Relaxed structures from a DFT study of these cases:
- an O vacancy with added 2 F near the interface of amorphous Al2O3 on bixbyite In2O3(001)
- an O vacancy near the interface of amorphous Al2O3 on bixbyite In2O3(001)

They can include metastable forms and reference structures, such as a clean host or a free molecule. Learned potentials proposed many of the starting structures, and made any amorphous part.

A periodic cell (Al44F2In48O137), relaxed in HSE06:
231
Lattice="10.1571 0 0 0 10.1571 0 0 0 26.5713" pbc="T T T"
O 6.422 4.005 0.175
O 1.923 4.496 0.254
O 3.854 9.503 0.357
In 2.669 7.787 0.949
In 7.853 2.7 1.124
In 0.069 4.965 1.08
In 0.201 9.845 1.075
In 5.278 0.581 1.25
In 2.699 2.8 1.243
In 7.599 7.771 1.151
In 5.344 5.449 1.274
O 9.305 1.248 2.104
O 1.19 6.434 2.142
O 6.304 9.103 2.141
O 4.185 4.052 2.245
O 3.999 6.804 2.335
O 1.709 9.175 2.417
O 8.738 4.136 2.487
O 6.795 6.348 2.533
O 9.071 8.669 2.48
O 3.66 1.35 2.556
O 6.495 1.734 2.635
O 1.371 3.635 2.692
In 7.824 0.13 3.331
In 2.653 5.246 3.32
In 9.985 2.668 3.685
In 0.486 7.762 3.65
In 5.53 7.761 3.676
In 4.919 2.685 3.766
In 2.678 0.149 3.993
In 7.803 5.222 4.065
O 1.364 1.694 4.841
O 6.459 3.67 4.838
O 9.126 6.798 4.808
O 4.021 8.722 4.762
O 8.762 1.265 4.874
O 3.672 4.133 4.917
O 1.741 6.356 4.883
O 6.808 9.181 4.859
O 6.342 6.429 5.241
O 1.274 9.103 5.211
O 4.121 1.325 5.278
O 9.222 4.027 5.263
In 0.181 0.488 6.226
In 2.712 2.691 6.226
In 7.806 2.685 6.239
In 5.249 4.882 6.243
In 0.183 5.572 6.225
In 2.694 7.769 6.218
In 7.783 7.767 6.21
In 5.254 9.959 6.211
O 6.376 1.343 7.188
O 1.298 4.034 7.212
O 4.124 6.424 7.184
O 9.216 9.105 7.177
O 3.681 9.187 7.545
O 1.759 1.265 7.591
O 9.157 1.712 7.646
O 6.832 4.109 7.574
O 8.765 6.349 7.561
O 6.445 8.737 7.621
O 4.066 3.639 7.672
O 1.368 6.797 7.65
In 7.799 0.141 8.402
In 2.72 5.217 8.42
In 4.914 7.761 8.736
In 0.554 2.676 8.774
In 5.613 2.678 8.78
In 9.983 7.767 8.764
In 2.738 0.159 9.112
In 7.816 5.227 9.102
O 6.467 6.802 9.845
O 6.846 1.254 9.936
O 9.177 3.655 9.868
O 3.695 6.341 9.932
O 1.377 8.747 9.876
O 8.769 9.183 9.939
O 4.081 1.72 9.966
O 1.789 4.085 9.987
O 6.41 4.027 10.319
O 9.24 6.411 10.344
O 4.149 9.12 10.296
O 1.323 1.341 10.368
In 5.273 0.459 11.321
In 7.864 2.679 11.263
In 0.232 4.869 11.299
In 5.283 5.57 11.259
In 2.721 7.785 11.26
In 7.782 7.761 11.305
In 0.185 9.967 11.303
In 2.741 2.662 11.388
O 4.205 4.04 12.318
O 1.347 6.397 12.299
O 6.364 9.085 12.294
O 9.268 1.358 12.353
O 6.524 1.744 12.611
O 8.847 4.085 12.631
O 6.817 6.3 12.606
O 4.064 6.857 12.604
O 9.163 8.766 12.649
O 1.757 9.163 12.665
O 3.711 1.225 12.81
O 1.422 3.665 12.759
In 7.781 0.107 13.433
In 2.838 5.281 13.499
In 5.025 2.658 13.796
In 0.54 7.703 13.797
In 10.074 2.701 13.906
In 5.507 7.555 13.93
In 7.999 5.29 14.114
In 2.65 0.032 14.286
O 9.024 7.004 14.738
F 3.274 3.309 14.762
O 4.283 9.068 14.92
O 6.584 3.721 14.984
O 6.924 9.028 15.01
O 8.701 1.188 15.146
O 1.15 1.396 15.09
O 4.334 5.588 15.134
O 5.886 1.329 15.238
O 1.836 6.294 15.178
O 9.236 4.011 15.411
O 6.662 6.439 15.368
O 1.194 8.938 15.459
Al 7.33 2.215 15.751
Al 5.543 9.894 15.814
Al 7.94 7.853 15.91
Al 10.152 0.15 16.082
Al 5.824 4.985 16.081
Al 3.071 5.049 16.311
O 1.564 3.977 16.432
F 3.281 1.263 16.484
Al 1.836 2.198 16.735
Al 10.144 4.799 16.72
Al 1.538 7.336 16.666
O 9.117 9.018 16.797
O 4.54 4.081 17.057
O 10.127 6.529 17.185
O 7.318 4.928 17.378
O 0.585 1.114 17.505
O 7.3 2.118 17.525
O 7.114 7.704 17.489
O 5.643 9.89 17.539
O 2.748 6.218 17.629
O 1.338 8.515 18.05
O 9.69 3.986 18.318
Al 9.724 8.169 18.334
Al 7.908 3.553 18.381
Al 7.521 6.321 18.445
O 2.379 2.823 18.463
Al 4.115 3.231 18.525
Al 5.826 8.338 18.643
Al 6.471 0.868 18.693
O 4.089 8.046 18.967
Al 0.683 0.727 19.248
O 4.955 1.84 19.35
Al 2.526 8.738 19.332
Al 1.026 3.626 19.354
Al 3.313 6.269 19.39
O 6.142 6.638 19.439
O 8.847 6.957 19.483
O 4.229 4.605 19.622
O 9.614 9.589 19.559
O 6.883 3.961 19.73
O 6.688 9.492 19.683
O 2.382 0.284 19.758
O 7.668 1.497 20.037
O 0.243 2.217 20.148
O 1.831 4.905 20.257
O 2.078 7.356 20.314
Al 5.884 5.347 20.615
Al 8.159 9.877 20.669
Al 3.882 1.041 20.758
Al 6.435 2.609 20.91
O 4.231 6.285 21.212
Al 8.524 6.805 21.273
Al 3.621 4.27 21.387
Al 9.2 2.294 21.534
O 3.043 2.503 21.489
Al 1.625 6.193 21.642
O 5.479 1.272 21.729
O 5.384 3.977 21.779
O 7.257 5.706 21.754
O 7.858 8.399 21.806
O 3.697 9.53 21.776
O 9.13 0.566 22.01
O 10.017 6.144 22.014
O 7.704 2.977 22.107
Al 3.944 7.749 22.19
O 0.097 3.408 22.483
O 2.443 4.694 22.685
Al 1.776 2.88 22.795
O 1.457 0.997 22.947
O 2.367 7.372 22.873
Al 6.906 4.271 23.087
Al 2.905 0.032 23.206
Al 6.902 8.328 23.343
Al 10.125 0.111 23.395
Al 9.94 4.971 23.401
Al 5.695 1.229 23.471
O 5.186 7.756 23.482
O 0.091 8.611 23.966
O 6.864 10.057 23.981
O 4.08 0.955 24.128
O 6.132 2.763 24.172
O 8.409 4.716 24.166
O 6.101 5.415 24.189
O 7.921 7.433 24.445
Al 1.739 7.733 24.55
O 1.605 3.174 24.58
O 0.837 5.895 24.567
O 2.482 9.379 24.661
O 9.462 1.079 24.785
Al 4.803 6.378 24.901
Al 2.291 4.872 25.142
Al 7.477 5.854 25.244
O 4.074 4.61 25.293
Al 7.899 0.372 25.376
Al 9.432 7.815 25.4
O 3.118 6.845 25.473
Al 0.444 2.272 25.579
Al 5.237 3.299 25.583
Al 3.212 0.498 25.754
O 6.006 6.742 26.301
O 0.862 8.105 26.338
O 8.596 9.178 26.324
O 4.198 2.027 26.441
O 1.572 1.196 26.534
O 6.929 1.181 26.534
O 8.775 6.373 26.54
O 9.56 3.238 26.568

A periodic cell (Al44F2In48O137), relaxed in HSE06:
231
Lattice="10.1571 0 0 0 10.1571 0 0 0 26.5713" pbc="T T T"
O 9.579 3.22 0
O 6.443 3.991 0.179
O 1.944 4.495 0.244
O 3.87 9.491 0.367
In 2.68 7.777 0.95
In 7.867 2.689 1.125
In 0.087 4.955 1.071
In 7.608 7.759 1.147
In 0.209 9.836 1.077
In 2.708 2.798 1.237
In 5.288 0.576 1.254
In 5.349 5.438 1.266
O 9.31 1.241 2.108
O 1.194 6.43 2.14
O 6.313 9.096 2.138
O 4.188 4.05 2.244
O 4.005 6.797 2.334
O 1.713 9.168 2.418
O 8.742 4.136 2.483
O 6.792 6.346 2.527
O 9.073 8.665 2.477
O 3.66 1.349 2.555
O 6.495 1.732 2.637
O 1.371 3.635 2.682
In 7.824 0.127 3.329
In 2.65 5.247 3.316
In 0.483 7.761 3.646
In 9.978 2.677 3.681
In 5.52 7.767 3.669
In 4.912 2.685 3.765
In 2.663 0.159 3.991
In 7.793 5.228 4.058
O 1.349 1.705 4.836
O 6.441 3.685 4.829
O 9.108 6.811 4.803
O 4.008 8.733 4.759
O 8.746 1.277 4.872
O 3.657 4.141 4.914
O 1.731 6.363 4.876
O 6.79 9.194 4.858
O 6.323 6.442 5.234
O 1.254 9.115 5.209
O 4.1 1.338 5.281
O 9.204 4.037 5.258
In 0.157 0.502 6.223
In 2.688 2.707 6.226
In 7.778 2.7 6.228
In 5.222 4.903 6.238
In 0.159 5.59 6.214
In 2.675 7.785 6.21
In 7.755 7.785 6.207
In 5.231 9.972 6.208
O 6.344 1.365 7.187
O 1.269 4.054 7.202
O 4.1 6.446 7.188
O 9.18 9.13 7.173
O 3.648 9.21 7.548
O 1.719 1.29 7.584
O 9.118 1.734 7.642
O 6.799 4.126 7.557
O 8.735 6.369 7.55
O 1.337 6.82 7.631
O 6.414 8.76 7.624
O 4.029 3.669 7.675
In 7.755 0.176 8.404
In 2.681 5.25 8.415
In 4.865 7.803 8.744
In 9.957 7.796 8.74
In 0.499 2.713 8.76
In 5.575 2.7 8.774
In 2.688 0.179 9.107
In 7.775 5.25 9.082
O 6.416 6.826 9.827
O 4.026 1.734 9.933
O 9.118 3.678 9.872
O 3.627 6.398 9.934
O 1.332 8.772 9.86
O 8.738 9.224 9.927
O 6.794 1.285 9.955
O 1.708 4.15 9.974
O 1.258 1.382 10.344
O 6.374 4.064 10.294
O 9.201 6.449 10.317
O 4.096 9.157 10.332
In 5.23 5.594 11.236
In 2.683 2.718 11.328
In 7.784 2.723 11.283
In 0.14 4.901 11.301
In 2.66 7.82 11.278
In 7.75 7.801 11.251
In 0.123 10.018 11.289
In 5.185 0.533 11.354
O 4.138 4.056 12.172
O 6.349 9.144 12.236
O 9.196 1.404 12.374
O 1.21 6.451 12.375
O 8.748 4.141 12.637
O 6.801 6.37 12.569
O 4.002 6.841 12.627
O 1.668 9.201 12.603
O 6.421 1.808 12.653
O 1.354 3.687 12.736
O 9.084 8.804 12.65
O 3.588 1.381 12.82
In 7.709 0.16 13.416
In 2.719 5.286 13.418
In 5.523 7.687 13.787
In 0.392 7.775 13.828
In 4.913 2.753 13.859
In 10.008 2.79 13.923
In 7.876 5.337 14.147
In 2.54 0.086 14.208
O 4.348 9.316 14.473
O 3.82 4.25 14.828
O 8.835 7.078 14.823
O 6.848 9.046 15.033
O 1.112 1.504 15.101
O 6.729 3.63 15.072
O 8.671 1.167 15.172
O 6.103 6.192 15.223
O 5.778 1.337 15.282
O 9.368 4.254 15.327
O 2.155 6.286 15.281
O 1.065 9.07 15.329
Al 7.261 2.078 15.795
Al 5.356 9.882 15.79
Al 7.987 8.095 15.992
Al 10.137 0.214 16.077
Al 6.021 4.788 16.25
Al 3.061 4.948 16.313
F 3.312 1.403 16.358
O 1.582 3.929 16.413
F 3.448 8.306 16.541
Al 0.085 4.892 16.721
Al 1.822 2.196 16.762
Al 1.965 7.403 16.753
O 9.132 9.101 16.901
O 4.646 4.115 17.127
O 0.18 6.611 17.171
O 7.457 4.897 17.389
O 7.063 7.597 17.385
O 0.615 1.106 17.529
O 5.637 9.857 17.515
O 7.339 2.083 17.556
O 2.851 6.039 17.744
O 1.441 8.556 18.101
O 9.779 4.003 18.315
Al 9.883 8.117 18.324
Al 8.018 3.501 18.412
Al 7.582 6.318 18.433
O 2.434 2.821 18.467
Al 4.168 3.218 18.564
Al 5.831 8.293 18.605
Al 6.498 0.816 18.691
O 4.157 8.007 19.13
Al 0.738 0.688 19.268
O 4.995 1.803 19.355
Al 1.089 3.616 19.381
O 6.196 6.583 19.417
O 8.905 6.943 19.45
Al 2.595 8.726 19.408
Al 3.389 6.229 19.46
O 6.777 9.422 19.609
O 9.7 9.542 19.592
O 6.949 3.911 19.726
O 4.301 4.554 19.688
O 2.442 0.288 19.795
O 7.7 1.441 20.038
O 0.281 2.2 20.148
O 1.899 4.85 20.339
O 2.108 7.314 20.343
Al 5.947 5.297 20.611
Al 8.219 9.838 20.647
Al 3.925 1.025 20.78
Al 6.498 2.563 20.918
O 4.282 6.236 21.257
Al 8.57 6.785 21.256
Al 3.685 4.248 21.448
O 3.101 2.482 21.532
Al 9.266 2.264 21.56
O 5.528 1.234 21.735
O 7.315 5.676 21.741
Al 1.667 6.166 21.676
O 5.459 3.938 21.803
O 7.892 8.372 21.793
O 3.731 9.503 21.791
O 9.174 0.535 22.012
O 10.053 6.12 22.014
O 7.763 2.942 22.114
Al 3.987 7.724 22.197
O 0.151 3.391 22.5
Al 1.825 2.853 22.826
O 2.513 4.666 22.764
O 2.41 7.351 22.891
O 1.49 0.973 22.953
Al 6.941 4.236 23.091
Al 2.935 0.005 23.216
Al 6.942 8.306 23.336
Al 0.002 0.083 23.402
Al 9.96 4.954 23.405
Al 5.728 1.2 23.479
O 5.226 7.74 23.487
O 0.121 8.583 23.967
O 6.899 10.032 23.982
O 4.112 0.929 24.136
O 6.166 2.734 24.181
O 8.435 4.687 24.173
O 6.13 5.393 24.182
O 7.954 7.406 24.439
O 1.643 3.132 24.606
O 0.86 5.874 24.567
Al 1.768 7.713 24.561
O 2.5 9.365 24.674
O 9.489 1.055 24.788
Al 4.833 6.36 24.899
Al 2.325 4.846 25.12
Al 7.501 5.833 25.244
O 4.109 4.595 25.312
Al 7.923 0.354 25.38
Al 9.458 7.792 25.402
O 3.15 6.832 25.474
Al 0.463 2.248 25.589
Al 5.265 3.277 25.587
Al 3.229 0.484 25.762
O 6.034 6.726 26.297
O 0.883 8.085 26.339
O 8.617 9.157 26.323
O 4.215 2.013 26.444
O 1.586 1.175 26.549
O 6.949 1.162 26.538
O 8.795 6.355 26.542

A periodic cell (Al44F2In48O137), relaxed in r2SCAN:
231
Lattice="10.1571 0 0 0 10.1571 0 0 0 26.5713" pbc="T T T"
O 6.487 4.043 0.121
O 1.952 4.536 0.254
O 3.87 9.484 0.339
In 2.67 7.775 0.936
In 7.869 2.706 1.112
In 0.077 4.978 1.057
In 7.588 7.763 1.134
In 0.205 9.837 1.055
In 5.28 0.581 1.243
In 2.699 2.804 1.218
In 5.328 5.442 1.237
O 9.31 1.247 2.089
O 1.193 6.443 2.134
O 6.299 9.104 2.135
O 4.197 4.041 2.227
O 3.998 6.801 2.329
O 1.715 9.174 2.408
O 3.657 1.349 2.542
O 8.744 4.141 2.475
O 6.783 6.339 2.516
O 9.067 8.663 2.463
O 6.502 1.746 2.624
O 1.373 3.637 2.676
In 7.824 0.126 3.315
In 2.654 5.248 3.305
In 0.481 7.767 3.64
In 9.981 2.673 3.67
In 5.52 7.757 3.662
In 4.916 2.683 3.755
In 2.668 0.154 3.981
In 7.793 5.225 4.048
O 1.355 1.701 4.83
O 6.45 3.673 4.826
O 9.113 6.807 4.794
O 4.011 8.724 4.757
O 8.75 1.265 4.866
O 3.661 4.139 4.907
O 1.736 6.356 4.875
O 6.799 9.188 4.852
O 6.327 6.435 5.234
O 1.261 9.106 5.208
O 4.11 1.33 5.275
O 9.214 4.028 5.253
In 0.166 0.492 6.218
In 2.698 2.697 6.219
In 7.79 2.689 6.224
In 5.233 4.889 6.235
In 0.17 5.578 6.208
In 2.684 7.771 6.208
In 7.767 7.774 6.201
In 5.242 9.961 6.202
O 6.354 1.351 7.188
O 1.278 4.039 7.201
O 4.112 6.43 7.186
O 9.2 9.112 7.173
O 8.749 6.353 7.545
O 3.662 9.195 7.549
O 1.741 1.268 7.585
O 9.133 1.72 7.642
O 6.814 4.112 7.556
O 1.355 6.807 7.641
O 6.43 8.745 7.622
O 4.042 3.644 7.677
In 7.774 0.156 8.403
In 2.696 5.226 8.419
In 4.886 7.782 8.739
In 9.975 7.778 8.746
In 0.527 2.686 8.761
In 5.591 2.68 8.777
In 2.715 0.158 9.109
In 7.798 5.23 9.078
O 6.441 6.811 9.822
O 9.141 3.648 9.863
O 3.653 6.368 9.937
O 1.357 8.75 9.882
O 8.757 9.205 9.935
O 6.815 1.253 9.962
O 4.047 1.714 9.955
O 1.746 4.104 9.985
O 6.4 4.036 10.294
O 9.226 6.421 10.319
O 4.132 9.136 10.337
O 1.287 1.348 10.361
In 5.255 5.561 11.229
In 7.821 2.694 11.283
In 0.169 4.857 11.291
In 2.698 7.798 11.281
In 7.772 7.777 11.254
In 0.162 9.985 11.31
In 5.22 0.52 11.366
In 2.705 2.654 11.367
O 4.166 4.005 12.176
O 1.252 6.411 12.322
O 6.348 9.119 12.283
O 9.24 1.372 12.379
O 6.839 6.319 12.548
O 8.799 4.094 12.64
O 4.04 6.815 12.628
O 9.114 8.776 12.648
O 6.459 1.808 12.657
O 1.724 9.163 12.67
O 1.39 3.64 12.756
O 3.651 1.284 12.91
In 7.75 0.15 13.433
In 2.737 5.259 13.395
In 5.576 7.646 13.787
In 0.436 7.72 13.791
In 4.937 2.769 13.878
In 10.07 2.713 13.96
In 7.929 5.287 14.133
In 2.615 10.128 14.343
O 3.853 4.311 14.836
O 8.888 7.037 14.784
O 4.283 8.975 14.855
O 6.924 9.023 15.027
O 1.19 1.429 15.119
O 6.683 3.629 15.1
O 8.71 1.163 15.186
O 5.82 1.262 15.212
O 6.248 6.241 15.219
O 2.113 6.334 15.237
O 9.354 4.144 15.351
O 1.071 8.89 15.436
Al 7.275 2.076 15.781
Al 5.468 9.833 15.812
Al 8.033 8.023 15.982
Al 0.031 0.195 16.135
Al 6.069 4.873 16.27
Al 3.055 5.009 16.313
O 1.629 3.881 16.461
F 2.86 0.382 16.57
Al 1.577 7.317 16.688
F 3.868 2.382 16.784
Al 0.06 4.749 16.764
Al 2.027 2.064 16.855
O 9.121 9.095 16.921
O 4.666 4.56 17.221
O 0.002 6.512 17.152
O 7.513 4.886 17.39
O 7.096 7.587 17.396
O 7.287 2.085 17.54
O 5.659 9.838 17.528
O 0.574 1.149 17.569
O 2.692 6.172 17.676
O 1.375 8.518 18.044
Al 4.144 3.245 18.412
Al 7.991 3.466 18.44
O 9.75 3.955 18.368
Al 7.613 6.297 18.447
Al 9.799 8.192 18.406
O 2.387 2.799 18.598
Al 5.856 8.279 18.617
Al 6.466 0.83 18.698
O 4.123 8.003 18.946
Al 0.718 0.744 19.301
O 4.994 1.849 19.349
Al 2.574 8.73 19.319
Al 1.055 3.609 19.433
Al 3.344 6.238 19.389
O 6.213 6.61 19.42
O 8.901 6.974 19.49
O 6.747 9.437 19.643
O 9.68 9.583 19.632
O 6.907 3.951 19.713
O 4.229 4.559 19.654
O 2.422 0.276 19.763
O 7.679 1.477 20.006
O 0.256 2.208 20.229
O 2.1 7.348 20.305
O 1.843 4.884 20.351
Al 5.898 5.329 20.6
Al 3.908 1.052 20.741
Al 8.178 9.877 20.679
Al 6.452 2.592 20.888
O 4.277 6.293 21.202
Al 8.537 6.807 21.286
Al 3.639 4.242 21.406
O 3.07 2.479 21.535
Al 9.245 2.295 21.616
O 5.516 1.245 21.719
O 7.276 5.695 21.746
Al 1.636 6.205 21.652
O 5.413 3.96 21.783
O 7.867 8.396 21.813
O 3.724 9.519 21.768
O 9.114 0.563 22.047
O 10.026 6.146 22.029
O 7.726 2.976 22.089
Al 3.97 7.746 22.183
O 0.135 3.409 22.555
Al 1.822 2.869 22.843
O 2.514 4.682 22.764
O 1.459 0.983 22.947
O 2.384 7.371 22.868
Al 6.904 4.259 23.072
Al 2.916 0.022 23.189
Al 10.136 0.087 23.403
Al 9.93 4.98 23.421
Al 6.915 8.311 23.351
Al 5.71 1.209 23.462
O 5.194 7.758 23.493
O 0.093 8.582 23.955
O 6.875 10.04 23.986
O 4.091 0.944 24.117
O 6.15 2.747 24.16
O 8.403 4.684 24.173
O 6.096 5.408 24.17
O 7.928 7.388 24.439
Al 1.744 7.727 24.542
O 1.673 3.134 24.626
O 0.836 5.887 24.577
O 2.482 9.374 24.651
O 9.479 1.062 24.794
Al 4.816 6.388 24.886
Al 2.327 4.87 25.122
Al 7.466 5.804 25.262
Al 7.907 0.364 25.375
O 4.112 4.612 25.353
O 3.124 6.837 25.445
Al 9.433 7.78 25.391
Al 0.464 2.251 25.58
Al 5.269 3.288 25.577
Al 3.225 0.487 25.741
O 6.011 6.758 26.289
O 0.864 8.09 26.327
O 8.595 9.157 26.307
O 4.221 2.02 26.433
O 1.588 1.175 26.539
O 6.936 1.188 26.524
O 8.78 6.349 26.541
O 9.586 3.235 26.556

A periodic cell (Al44F2In48O137), relaxed in r2SCAN:
231
Lattice="10.1571 0 0 0 10.1571 0 0 0 26.5713" pbc="T T T"
O 9.59 3.197 0.007
O 6.576 4.032 0.135
O 1.967 4.549 0.203
O 3.873 9.438 0.328
In 2.654 7.74 0.922
In 0.098 4.952 1.035
In 7.588 7.727 1.139
In 0.208 9.812 1.076
In 7.883 2.679 1.15
In 2.715 2.814 1.185
In 5.292 5.405 1.17
In 5.271 0.548 1.253
O 9.307 1.22 2.107
O 1.184 6.422 2.129
O 6.299 9.079 2.131
O 4.202 4.017 2.231
O 3.984 6.771 2.295
O 1.712 9.136 2.41
O 3.643 1.327 2.531
O 8.759 4.132 2.485
O 6.752 6.302 2.498
O 9.06 8.636 2.466
O 6.493 1.717 2.633
O 1.373 3.617 2.647
In 7.813 0.098 3.325
In 2.647 5.227 3.296
In 0.467 7.736 3.643
In 5.497 7.725 3.641
In 9.979 2.667 3.671
In 4.897 2.657 3.754
In 2.65 0.136 3.972
In 7.767 5.204 4.036
O 3.988 8.694 4.742
O 1.334 1.683 4.824
O 6.425 3.655 4.826
O 9.087 6.785 4.793
O 6.772 9.164 4.847
O 8.73 1.25 4.867
O 3.636 4.118 4.904
O 1.716 6.329 4.87
O 6.297 6.413 5.225
O 1.236 9.089 5.202
O 4.081 1.308 5.271
O 9.187 4.007 5.256
In 0.135 0.471 6.212
In 2.668 2.68 6.216
In 7.759 2.671 6.22
In 5.202 4.874 6.232
In 0.138 5.559 6.207
In 2.655 7.752 6.202
In 7.733 7.751 6.196
In 5.21 9.936 6.192
O 6.314 1.335 7.182
O 1.244 4.02 7.201
O 4.079 6.413 7.192
O 9.161 9.094 7.163
O 8.706 6.329 7.545
O 3.624 9.18 7.535
O 1.697 1.258 7.575
O 9.092 1.7 7.641
O 6.776 4.093 7.56
O 1.318 6.787 7.634
O 6.391 8.722 7.618
O 4.003 3.635 7.672
In 7.726 0.142 8.391
In 2.659 5.213 8.42
In 4.844 7.767 8.74
In 9.922 7.752 8.736
In 0.474 2.678 8.755
In 5.551 2.675 8.774
In 2.66 0.142 9.093
In 7.747 5.213 9.087
O 6.388 6.79 9.83
O 3.995 1.71 9.936
O 9.087 3.627 9.875
O 1.302 8.731 9.852
O 8.689 9.18 9.915
O 6.769 1.252 9.957
O 1.688 4.107 9.982
O 3.614 6.346 9.955
O 1.23 1.34 10.347
O 6.341 4.033 10.313
O 9.169 6.405 10.324
O 4.063 9.125 10.313
In 5.167 0.508 11.332
In 2.652 2.671 11.339
In 7.748 2.684 11.296
In 0.105 4.843 11.3
In 5.221 5.578 11.282
In 2.65 7.774 11.261
In 7.697 7.759 11.26
In 0.076 9.972 11.256
O 4.113 4.014 12.19
O 6.264 9.108 12.22
O 1.208 6.392 12.328
O 9.17 1.346 12.379
O 8.718 4.093 12.649
O 6.77 6.346 12.606
O 9.063 8.742 12.612
O 1.627 9.142 12.588
O 6.393 1.774 12.683
O 3.994 6.863 12.684
O 3.573 1.302 12.842
O 1.322 3.619 12.76
In 7.673 0.096 13.415
In 2.7 5.254 13.39
In 0.358 7.705 13.77
In 4.883 2.722 13.893
In 9.961 2.709 13.938
In 5.495 7.744 13.906
In 2.48 0.013 14.161
In 7.834 5.289 14.156
O 3.757 4.238 14.838
O 8.881 6.98 14.847
O 6.949 8.958 14.884
O 4.135 9.156 14.885
O 6.674 3.548 15.097
O 8.67 1.146 15.19
O 1.145 1.438 15.162
O 2.112 6.336 15.239
O 5.651 1.254 15.336
O 9.309 4.14 15.349
O 6.075 6.139 15.265
O 1.027 8.95 15.368
Al 7.185 1.959 15.803
Al 8.001 8.084 15.941
Al 10.14 0.192 16.117
Al 4.718 0.016 16.214
Al 6.036 4.737 16.288
Al 3.043 4.987 16.302
F 3.424 1.682 16.378
O 1.55 3.961 16.442
Al 1.58 7.282 16.677
Al 1.803 2.236 16.815
Al 10.126 4.771 16.762
O 9.092 9.117 16.925
O 4.616 4.165 17.161
O 0.018 6.492 17.18
F 3.324 9.659 17.286
O 7.506 4.833 17.392
O 7.138 7.555 17.365
O 5.806 9.865 17.535
O 0.625 1.109 17.58
O 7.326 2.063 17.556
O 2.845 6.19 17.649
O 1.317 8.503 17.969
O 9.772 3.961 18.409
Al 7.655 6.269 18.405
Al 9.779 8.22 18.395
O 2.403 2.89 18.525
Al 8.012 3.429 18.467
Al 4.152 3.257 18.602
Al 5.984 8.301 18.582
Al 6.54 0.83 18.723
Al 2.737 8.863 18.949
O 4.284 8.015 18.962
Al 0.762 0.731 19.341
O 4.977 1.804 19.324
Al 3.534 6.367 19.374
O 6.264 6.574 19.394
Al 1.099 3.655 19.514
O 8.907 6.991 19.476
O 9.709 9.592 19.649
O 2.469 0.285 19.74
O 6.908 3.932 19.72
O 4.241 4.624 19.696
O 6.842 9.431 19.65
O 7.71 1.497 20.017
O 2.191 7.445 20.09
O 0.314 2.216 20.244
O 1.847 4.89 20.565
Al 5.942 5.327 20.611
Al 8.224 9.911 20.707
Al 3.934 1.041 20.762
Al 6.531 2.605 20.942
O 4.336 6.322 21.22
Al 8.493 6.857 21.26
Al 1.514 6.487 21.394
O 3.099 2.503 21.492
Al 3.679 4.31 21.532
O 5.564 1.265 21.725
Al 9.364 2.33 21.684
O 5.474 3.964 21.792
O 7.293 5.713 21.751
O 7.873 8.435 21.83
O 3.779 9.541 21.784
O 10.005 6.234 21.968
O 9.163 0.592 22.063
O 7.826 3.013 22.102
Al 3.999 7.767 22.182
O 0.273 3.466 22.567
O 2.353 7.369 22.737
O 1.49 0.973 22.937
Al 1.946 2.844 22.936
Al 6.947 4.271 23.086
O 2.858 4.477 23.11
Al 2.939 0.011 23.189
Al 0.014 0.077 23.42
Al 9.976 5.036 23.371
Al 6.927 8.327 23.37
Al 5.717 1.211 23.478
O 5.211 7.767 23.5
O 0.112 8.566 23.94
O 6.882 10.048 23.999
O 4.09 0.953 24.119
O 8.453 4.718 24.142
O 6.18 2.748 24.164
O 6.121 5.403 24.173
O 7.948 7.397 24.438
O 0.904 5.879 24.503
Al 1.757 7.665 24.482
O 2.51 9.323 24.619
O 1.704 3.03 24.706
O 9.49 1.042 24.798
Al 4.865 6.396 24.901
Al 2.439 4.811 25.042
Al 7.504 5.804 25.264
O 3.158 6.797 25.339
Al 7.916 0.359 25.393
Al 9.452 7.787 25.396
Al 0.467 2.206 25.622
Al 5.348 3.245 25.633
O 4.231 4.626 25.589
Al 3.221 0.449 25.746
O 6.059 6.771 26.286
O 0.89 8.062 26.303
O 8.612 9.152 26.318
O 4.243 1.981 26.438
O 6.929 1.187 26.524
O 8.813 6.343 26.528
O 1.589 1.11 26.564
